Relaxed surfaces of PtP4F12 (I-43m)

Miller indices refer to the conventional cell with roughly a = 8.2 Å. A slab's termination, or an adsorbate's site, needn't be the most stable one. Unless it was free, the lattice is the bulk crystal's, which may come from another functional.

A (110) slab (24 F, 8 P and 2 Pt atoms), relaxed in r2SCAN+rVV10:
34
Lattice="6.9504 0 0 -2.3168 6.5529 0 0 0 25.5554" pbc="T T F"
F 4.93 4.939 7.095
F 3.013 6.294 7.095
P 3.889 5.499 8.107
F 2.994 4.234 8.24
F 5.349 2.584 8.73
F 0.654 5.904 8.73
P 2.208 0.007 9.923
F 2.952 1.378 9.913
P -0.73 2.084 9.923
F 0.315 3.242 9.913
Pt 4.623 6.538 9.937
F 5.322 2.607 11.084
F 0.684 5.887 11.084
F 2.987 4.225 11.594
P 3.883 5.491 11.75
F 2.592 1.629 12.788
F 0.672 2.987 12.788
F 4.909 4.906 12.768
F 2.989 6.263 12.768
P 1.566 2.215 13.805
F 0.671 0.948 13.962
F 5.318 2.61 14.472
F 0.688 5.884 14.472
Pt 2.306 3.261 15.618
P 4.525 3.283 15.633
F 5.269 4.654 15.642
P 1.587 5.361 15.633
F 2.632 6.519 15.642
F 5.287 2.628 16.825
F 0.715 5.861 16.825
F 0.677 0.957 17.315
P 1.572 2.223 17.448
F 2.613 1.662 18.46
F 0.696 3.018 18.46

A (211) slab (48 F, 16 P and 4 Pt atoms), relaxed in r2SCAN+rVV10 with the first 34 atoms held:
68
Lattice="6.9504 0 0 0 11.35 0 0 0 29.6306" pbc="T T F"
P 1.576 1.814 11.653
P 1.576 9.536 11.653
F 5.303 1.176 12.02
F 5.315 4.499 12.012
F 5.315 6.851 12.012
F 5.303 10.174 12.02
F 0.681 2.83 12.424
F 0.681 8.52 12.424
Pt 2.317 0 12.7
P 4.538 0 12.7
F 0.285 5.675 12.691
F 2.998 4.021 13.663
F 2.998 7.329 13.663
F 5.303 0 14.058
F 4.919 2.845 14.342
F 4.919 8.505 14.342
P 1.576 0 14.794
P 3.893 3.861 14.929
P 3.893 7.489 14.929
F 0.681 1.176 15.289
F 0.669 4.499 15.297
F 0.669 6.851 15.297
F 0.681 10.174 15.289
F 2.998 2.845 15.7
F 2.998 8.505 15.7
F 2.602 0 15.968
Pt 4.634 5.675 15.976
P 6.855 5.675 15.976
F 5.315 1.654 16.939
F 5.315 9.696 16.939
F 0.669 5.675 17.335
F 0.285 2.83 17.619
F 0.285 8.52 17.619
P 3.893 5.675 18.07
F 5.318 4.031 7.085
F 5.318 7.318 7.085
F 0.284 2.862 7.773
F 0.284 8.488 7.773
P 6.194 3.86 8.36
P 6.194 7.49 8.36
F 2.955 4.502 8.694
F 2.955 6.848 8.694
F 5.299 2.835 9.116
F 5.299 8.515 9.116
P 2.199 5.675 9.392
Pt 6.933 5.675 9.419
F 0.688 1.652 10.383
F 0.688 9.698 10.383
F 2.992 5.675 10.735
F 2.605 2.824 11.06
F 2.605 8.526 11.06
P 6.209 5.675 11.515
P 6.213 1.811 18.203
P 6.213 9.539 18.203
F 2.996 1.179 18.591
F 2.999 4.498 18.56
F 2.999 6.852 18.56
F 2.996 10.171 18.591
F 5.327 2.831 18.981
F 5.327 8.519 18.981
Pt 0.006 0 19.248
F 4.92 5.675 19.241
P 2.223 0 19.256
F 2.978 0 20.622
P 6.248 0 21.358
F 5.373 1.179 21.873
F 5.373 10.171 21.873
F 0.36 0 22.497

A (321) slab (60 F, 20 P and 5 Pt atoms), relaxed in r2SCAN+rVV10 with the first 45 atoms held:
85
Lattice="6.9504 0 0 -2.3168 17.3374 0 0 0 28.593" pbc="T T F"
F 0.681 7.482 11.4
P 6.21 3.319 11.751
F 2.602 6.198 11.845
Pt 0 14.861 11.839
P 2.221 14.861 11.839
F 5.315 2.071 12.014
F 0.681 10.73 12.025
F 0.681 0.355 12.103
F 5.315 4.381 12.459
P 1.576 7.086 12.613
F 0.285 3.098 12.903
F 2.602 11.757 12.914
F 5.303 7.642 13.095
F 0.681 5.942 13.178
F 2.986 14.604 13.173
P 1.576 10.648 13.298
F 2.998 1.29 13.545
F 5.303 9.952 13.539
P -0.74 14.465 13.896
F 4.919 0.006 13.989
Pt 2.317 8.669 13.984
P 4.538 8.669 13.984
F 2.998 4.538 14.17
F 0.681 11.5 14.248
F -1.636 13.216 14.159
F -1.636 15.527 14.604
P 3.893 0.894 14.758
F 0.285 14.243 15.048
F 4.919 5.565 15.059
F 0.669 1.45 15.24
F 5.303 8.412 15.318
F 0.681 17.087 15.323
P 3.893 4.456 15.443
F 0.669 3.76 15.684
F 2.998 12.435 15.69
P 1.576 8.273 16.04
P -0.096 2.477 16.129
Pt 4.634 2.477 16.129
F 4.919 11.152 16.134
F 0.681 7.024 16.304
F 2.998 15.683 16.315
F 2.998 5.308 16.393
F 0.681 9.335 16.748
P 3.893 12.039 16.903
F 2.602 8.051 17.193
F 5.316 2.546 7.091
F 0.285 1.27 7.538
F 5.318 5.769 7.711
P 6.195 2.135 8.309
F 0.283 6.79 8.607
F 2.956 2.699 8.761
F 5.303 0.984 8.857
P -0.757 5.698 8.996
F 2.956 5.004 9.201
F -1.608 13.701 9.23
Pt -0.017 3.716 9.692
P 2.2 3.721 9.665
F 0.31 12.42 9.678
F 5.298 6.561 9.931
F -1.614 16.93 9.874
P -0.733 13.283 10.447
F 2.615 0.609 10.778
F 2.991 13.843 10.943
F 2.992 3.468 10.985
F 5.322 12.131 10.988
P -0.734 16.841 11.158
F 2.983 16.145 11.389
F -2.013 16.699 17.192
F 0.677 12.585 17.404
F 0.673 2.231 17.463
F 3.008 10.889 17.47
P 3.904 15.599 17.58
F 0.682 14.898 17.862
P 3.901 2.097 18.198
P -0.096 13.614 18.283
Pt 4.637 13.621 18.27
F 3.01 0.855 18.487
F 3.03 16.467 18.536
F 3.021 3.176 18.895
F 4.942 1.9 19.339
F 0.653 13.346 19.626
P 3.926 13.228 20.343
F 3.055 11.97 20.627
F 3.046 14.288 21.065
F 4.986 13.02 21.464

A (210) slab (72 F, 24 P and 6 Pt atoms), relaxed in r2SCAN+rVV10:
102
Lattice="8.0257 0 0 0 17.9459 0 0 0 29.3069" pbc="T T F"
F 6.77 4.185 7.295
F 6.819 1.901 7.85
F 1.141 6.09 8.296
P 6.705 3.28 8.561
F 5.162 3.305 8.769
F 2.858 16.509 8.872
F 2.867 14.264 9.56
F 2.844 5.322 9.725
P 1.295 5.483 9.723
F 5.238 0.585 9.948
F 1.19 0.714 9.889
P 2.731 15.683 10.185
Pt 0.013 3.749 10.281
F 1.183 15.721 10.332
F 1.199 6.809 10.533
F 6.812 10.894 10.575
F 2.857 2.167 10.678
P 1.306 2.009 10.752
F 6.78 8.688 11.387
F 6.866 17.755 11.449
P 5.317 17.933 11.387
F 1.183 13.008 11.582
F 5.223 13.182 11.587
F 5.213 4.246 11.842
P 6.686 10.144 11.933
Pt 4.016 16.216 11.926
P 6.763 4.265 12.021
F 5.141 10.226 12.097
F 1.222 1.338 12.157
F 5.217 1.323 12.183
P 5.312 14.488 12.436
F 6.862 14.659 12.386
F 2.839 5.585 12.613
F 6.879 5.682 12.664
P 1.292 12.427 13.025
F 2.84 12.235 13.055
F 6.839 3.425 13.332
F 2.885 3.359 13.368
F 1.034 7.652 13.407
F 1.176 16.689 13.501
Pt 8.005 10.74 13.629
F 5.245 7.723 13.69
P 2.727 16.739 13.659
F 1.225 13.775 13.806
F 5.208 13.834 13.848
P 2.739 4.795 13.954
F 2.793 9.101 13.99
F 1.186 4.818 14.097
P 1.246 8.998 14.165
F 2.832 0.213 14.294
F 6.849 0.245 14.334
F 2.836 15.907 14.972
F 6.845 15.938 15.013
P 5.259 7.154 15.141
F 5.199 11.334 15.21
F 6.805 7.051 15.317
P 6.752 11.356 15.353
F 1.195 2.317 15.459
F 5.237 2.376 15.501
F 1.232 8.428 15.617
P 6.739 17.358 15.648
Pt 3.992 5.411 15.678
F 5.189 17.409 15.806
F 5.047 8.499 15.9
F 6.898 12.793 15.939
F 2.826 12.727 15.975
P 5.305 3.724 16.282
F 6.853 3.916 16.252
F 2.866 10.47 16.643
F 6.852 10.566 16.694
F 2.849 1.493 16.921
P 1.3 1.663 16.871
F 1.205 14.828 17.124
F 5.235 14.813 17.15
F 1.128 5.925 17.21
P 2.75 11.886 17.286
P 2.673 6.008 17.374
Pt 0.003 17.881 17.381
F 1.2 11.905 17.465
F 1.21 2.969 17.72
F 5.196 3.143 17.725
F 2.767 7.463 17.92
P 1.305 16.164 17.92
F 2.853 16.343 17.858
F 6.87 13.984 18.629
P 5.319 14.142 18.555
F 2.799 5.258 18.732
F 5.212 9.343 18.774
F 5.195 0.43 18.975
Pt 4.026 12.402 19.026
P 6.744 0.468 19.122
F 5.203 15.437 19.417
F 1.225 15.566 19.359
P 5.308 10.669 19.584
F 6.856 10.829 19.582
F 6.88 1.887 19.747
F 6.871 17.588 20.434
F 1.149 12.847 20.538
P 2.692 12.871 20.745
F 5.154 10.062 21.011
F 2.806 14.25 21.457
F 2.757 11.966 22.012

A (310) slab (60 F, 20 P and 5 Pt atoms), relaxed in r2SCAN+rVV10:
85
Lattice="8.0257 0 0 -4.0128 12.6897 0 0 0 30.4868" pbc="T T F"
F -1.216 5.022 7.113
F 1.156 7.141 7.834
F 6.84 2.878 8.078
P -1.304 4.365 8.523
F 5.177 4.431 8.699
P 1.291 6.761 9.339
F 2.84 6.611 9.388
F -1.136 12.449 9.617
F 1.179 8.195 9.935
Pt 0.007 5.133 10.15
F 1.194 2.08 10.285
F 5.217 1.973 10.356
F -1.154 10.361 10.693
F 2.849 3.651 10.834
P 1.298 3.501 10.92
P -1.287 11.87 11.054
F -2.836 11.943 11.167
F 5.19 5.881 11.589
P -1.286 5.941 11.761
P 5.303 1.61 11.871
F 6.852 1.437 11.952
F -1.179 7.451 12.139
F 2.826 7.392 12.189
F 1.202 3.075 12.416
F 5.214 3.056 12.446
Pt 4 0.007 12.686
F 1.171 9.645 12.849
F -2.84 9.642 12.945
F -1.206 5.35 13.201
F 2.84 5.291 13.247
F 2.83 11.225 13.367
P 1.281 11.072 13.469
P 2.723 6.798 13.627
F 1.174 6.868 13.778
F 1.168 0.754 14.168
P 2.719 0.821 14.309
P -2.732 9.245 14.448
F -1.181 9.107 14.523
F 2.837 2.327 14.696
F 6.843 2.317 14.743
F 1.202 10.663 14.972
F -2.856 10.674 15.057
Pt 4.011 7.614 15.243
F 5.17 4.554 15.429
F 1.202 4.564 15.515
F 2.83 0.221 15.744
F 6.85 0.211 15.791
P 5.293 5.983 16.038
F -1.181 6.12 15.964
P 6.732 1.717 16.178
F 5.181 1.784 16.319
F 1.174 8.36 16.709
P 2.723 8.429 16.86
P 1.281 4.155 17.017
F 2.83 4.003 17.12
F 2.84 9.936 17.24
F -1.206 9.878 17.286
F 5.185 5.585 17.542
F 1.171 5.583 17.637
Pt -0.013 2.531 17.801
F -2.812 12.171 18.04
F 1.202 12.152 18.07
F -1.179 7.776 18.348
F 2.826 7.836 18.297
F 2.839 1.101 18.534
P 1.29 0.928 18.615
P -1.286 9.286 18.726
F -2.836 9.347 18.898
F 5.189 3.284 19.32
P 6.739 3.358 19.433
P 1.298 11.726 19.567
F 2.849 11.577 19.653
F -1.154 4.867 19.794
F 1.204 0.565 20.13
F 5.207 0.458 20.202
Pt 0.007 10.094 20.337
F 1.179 7.033 20.551
F 6.89 2.779 20.87
P 1.291 8.466 21.148
F 2.84 8.617 21.099
F -2.849 10.797 21.788
P -1.304 10.863 21.964
F -1.186 12.349 22.409
F 1.156 8.087 22.653
F -1.216 10.205 23.374

A (100) slab (36 F, 12 P and 3 Pt atoms), relaxed in r2SCAN+rVV10:
51
Lattice="8.0257 0 0 0 8.0257 0 0 0 27.9118" pbc="T T F"
F 6.87 1.156 7.076
F 1.156 6.87 7.076
P 6.742 1.283 8.624
P 1.283 6.742 8.624
F 5.193 1.164 8.726
F 6.862 2.832 8.726
F 1.164 5.193 8.726
F 2.832 6.862 8.726
Pt 0 0 9.914
F 2.843 1.183 11.03
F 1.183 2.843 11.03
F 6.843 5.182 11.03
F 5.182 6.843 11.03
F 5.198 2.827 11.132
F 2.827 5.198 11.132
P 1.293 1.293 11.169
P 6.732 6.732 11.169
F 1.209 1.209 12.724
P 5.301 2.724 12.684
P 2.724 5.301 12.684
F 6.816 6.816 12.724
F 5.186 1.174 12.804
F 6.851 2.84 12.804
F 1.174 5.186 12.804
F 2.84 6.851 12.804
Pt 4.013 4.013 13.956
F 2.84 1.174 15.108
F 1.174 2.84 15.108
F 6.851 5.186 15.108
F 5.186 6.851 15.108
F 6.816 1.209 15.188
P 2.724 2.724 15.228
P 5.301 5.301 15.228
F 1.209 6.816 15.188
P 6.732 1.293 16.743
P 1.293 6.732 16.743
F 2.827 2.827 16.78
F 5.198 5.198 16.78
F 5.182 1.183 16.882
F 6.843 2.843 16.882
F 1.183 5.182 16.882
F 2.843 6.843 16.882
Pt 0 0 17.998
F 2.832 1.164 19.186
F 1.164 2.832 19.186
F 6.862 5.193 19.186
F 5.193 6.862 19.186
P 1.283 1.283 19.288
P 6.742 6.742 19.288
F 1.156 1.156 20.836
F 6.87 6.87 20.836

A (111) slab (60 F, 20 P and 5 Pt atoms), relaxed in r2SCAN+rVV10 with the first 43 atoms held:
85
Lattice="11.35 0 0 5.675 9.8294 0 0 0 28.109" pbc="T T F"
F 4.499 2.597 11.732
F 6.851 2.597 11.732
F 10.174 2.589 11.744
F 12.526 2.589 11.744
F 5.675 4.635 11.732
F 7.329 7.516 11.744
F 15.371 7.516 11.744
F 8.505 9.554 11.744
F 14.195 9.554 11.744
P 11.35 2.094 12.639
P 7.489 8.782 12.639
P 15.211 8.782 12.639
P 11.35 6.553 13.284
Pt 0 0 13.379
F 11.35 3.268 13.665
F 8.505 8.195 13.665
F 14.195 8.195 13.665
F 10.174 5.874 14.049
F 12.526 5.874 14.049
F 11.35 7.911 14.049
F 4.021 0.963 14.06
F 7.329 0.963 14.06
F 2.845 3.001 14.06
F 8.505 3.001 14.06
F 4.499 5.865 14.06
F 6.851 5.865 14.06
P 3.861 2.229 14.956
P 7.489 2.229 14.956
P 5.675 5.371 14.956
P 0 0 15.601
Pt 5.675 3.276 15.696
F 2.845 1.642 15.981
F 8.505 1.642 15.981
F 5.675 6.545 15.981
F 11.35 1.358 16.365
F 9.696 4.24 16.377
F 13.004 4.24 16.377
F 8.52 6.277 16.377
F 14.18 6.277 16.377
F 10.174 9.142 16.377
F 12.526 9.142 16.377
F 6.851 9.15 16.365
F 15.849 9.15 16.365
F 4.033 0.973 7.082
F 7.317 0.973 7.082
F 2.86 3.006 7.082
F 8.49 3.006 7.082
F 4.501 5.85 7.082
F 6.849 5.85 7.082
P 3.861 2.229 7.987
P 7.489 2.229 7.987
P 5.675 5.371 7.987
Pt 5.675 3.276 8.744
F 2.837 1.638 9.001
F 8.513 1.638 9.001
F 5.675 6.553 9.001
F 9.709 4.25 9.414
F 12.991 4.25 9.414
F 8.535 6.283 9.414
F 14.165 6.283 9.414
F 10.176 9.126 9.414
F 12.524 9.126 9.414
P 9.539 5.508 10.318
P 13.161 5.508 10.318
P 11.35 8.644 10.318
P 5.675 3.276 10.961
Pt 11.35 6.553 11.067
F 8.516 4.916 11.332
F 14.184 4.916 11.332
F 11.35 9.826 11.332
P 9.54 5.508 17.268
P 13.16 5.508 17.268
P 11.35 8.643 17.268
P 5.675 3.276 17.926
Pt 11.35 6.553 18.009
F 8.525 4.922 18.298
F 14.175 4.922 18.298
F 11.35 9.814 18.298
F 4.498 2.597 18.685
F 6.852 2.597 18.685
F 5.675 4.635 18.685
P 11.35 6.553 20.233
F 10.174 5.874 20.993
F 12.526 5.874 20.993
F 11.35 7.911 20.993

A (411) slab (72 F, 24 P and 6 Pt atoms), relaxed in r2SCAN+rVV10 with the first 63 atoms held:
102
Lattice="11.35 0 0 -5.675 12.0385 0 0 0 29.5717" pbc="T T F"
P 5.675 3.958 11.595
Pt 0 8.026 11.673
F -1.176 4.967 11.832
F 1.176 4.967 11.832
F 4.499 4.954 11.827
F 6.851 4.954 11.827
F 5.675 0.172 11.901
F 2.83 0.618 12.07
F 8.52 0.618 12.07
P 0 5.888 12.277
P 1.814 1.765 12.355
P 9.536 1.765 12.355
F 4.021 7.632 12.785
F 7.329 7.632 12.785
F 2.83 2.837 12.854
F 8.52 2.837 12.854
F 5.675 3.29 13.003
P 0 9.308 13.486
Pt 0 1.338 13.564
F -4.499 10.318 13.724
F -1.176 10.304 13.719
F 1.176 10.304 13.719
F 4.499 10.318 13.724
F 0 5.522 13.793
F 2.845 5.969 13.961
F 8.505 5.969 13.961
P 3.861 7.116 14.247
P 7.489 7.116 14.247
P 5.675 11.239 14.169
F 4.021 0.944 14.677
F 7.329 0.944 14.677
F -2.845 8.187 14.746
F 2.845 8.187 14.746
F 0 8.641 14.895
P 0 2.62 15.378
Pt 5.675 6.688 15.456
F -1.176 3.616 15.61
F 1.176 3.616 15.61
F 4.499 3.63 15.615
F 6.851 3.63 15.615
F 5.675 10.872 15.684
F -2.83 11.319 15.853
F 2.83 11.319 15.853
P 3.861 0.427 16.139
P 7.489 0.427 16.139
P 5.675 4.551 16.061
F 2.845 1.499 16.637
F 8.505 1.499 16.637
F -1.654 6.295 16.568
F 1.654 6.295 16.568
F 0 1.952 16.787
Pt 5.675 0 17.348
P 5.675 7.971 17.27
F -1.176 8.98 17.507
F 1.176 8.98 17.507
F 4.499 8.967 17.502
F 6.851 8.967 17.502
F 5.675 4.184 17.576
F 2.83 4.631 17.745
F 8.52 4.631 17.745
P -1.814 5.778 18.03
P 1.814 5.778 18.03
P 0 9.901 17.952
F 4.061 3.691 7.12
F 7.289 3.691 7.12
F 2.848 2.017 8.24
F 8.502 2.017 8.24
P 3.87 3.145 8.566
P 7.48 3.145 8.566
F -1.648 8.916 8.98
F 1.648 8.916 8.98
F 2.868 4.223 9.075
F 8.482 4.223 9.075
Pt 5.675 2.682 9.783
F -1.173 11.661 9.933
F 1.173 11.661 9.933
F -2.807 7.257 10.172
F 2.807 7.257 10.172
P 5.675 0.546 10.386
P -1.817 8.428 10.449
P 1.817 8.428 10.449
F 1.655 2.271 10.89
F 9.695 2.271 10.89
F -2.85 9.492 10.921
F 2.85 9.492 10.921
F -2.837 6.841 18.533
F 2.837 6.841 18.533
F 5.675 7.297 18.673
P 5.675 1.277 19.173
Pt 0 5.342 19.233
F 1.18 2.279 19.405
F 4.495 2.262 19.419
F 6.855 2.262 19.419
F 10.17 2.279 19.405
F 0 9.529 19.467
P 0 3.199 19.837
F 5.675 0.583 20.568
P 0 6.589 21.077
F -1.179 7.572 21.334
F 1.179 7.572 21.334
F 0 2.852 21.356
F 0 5.88 22.464
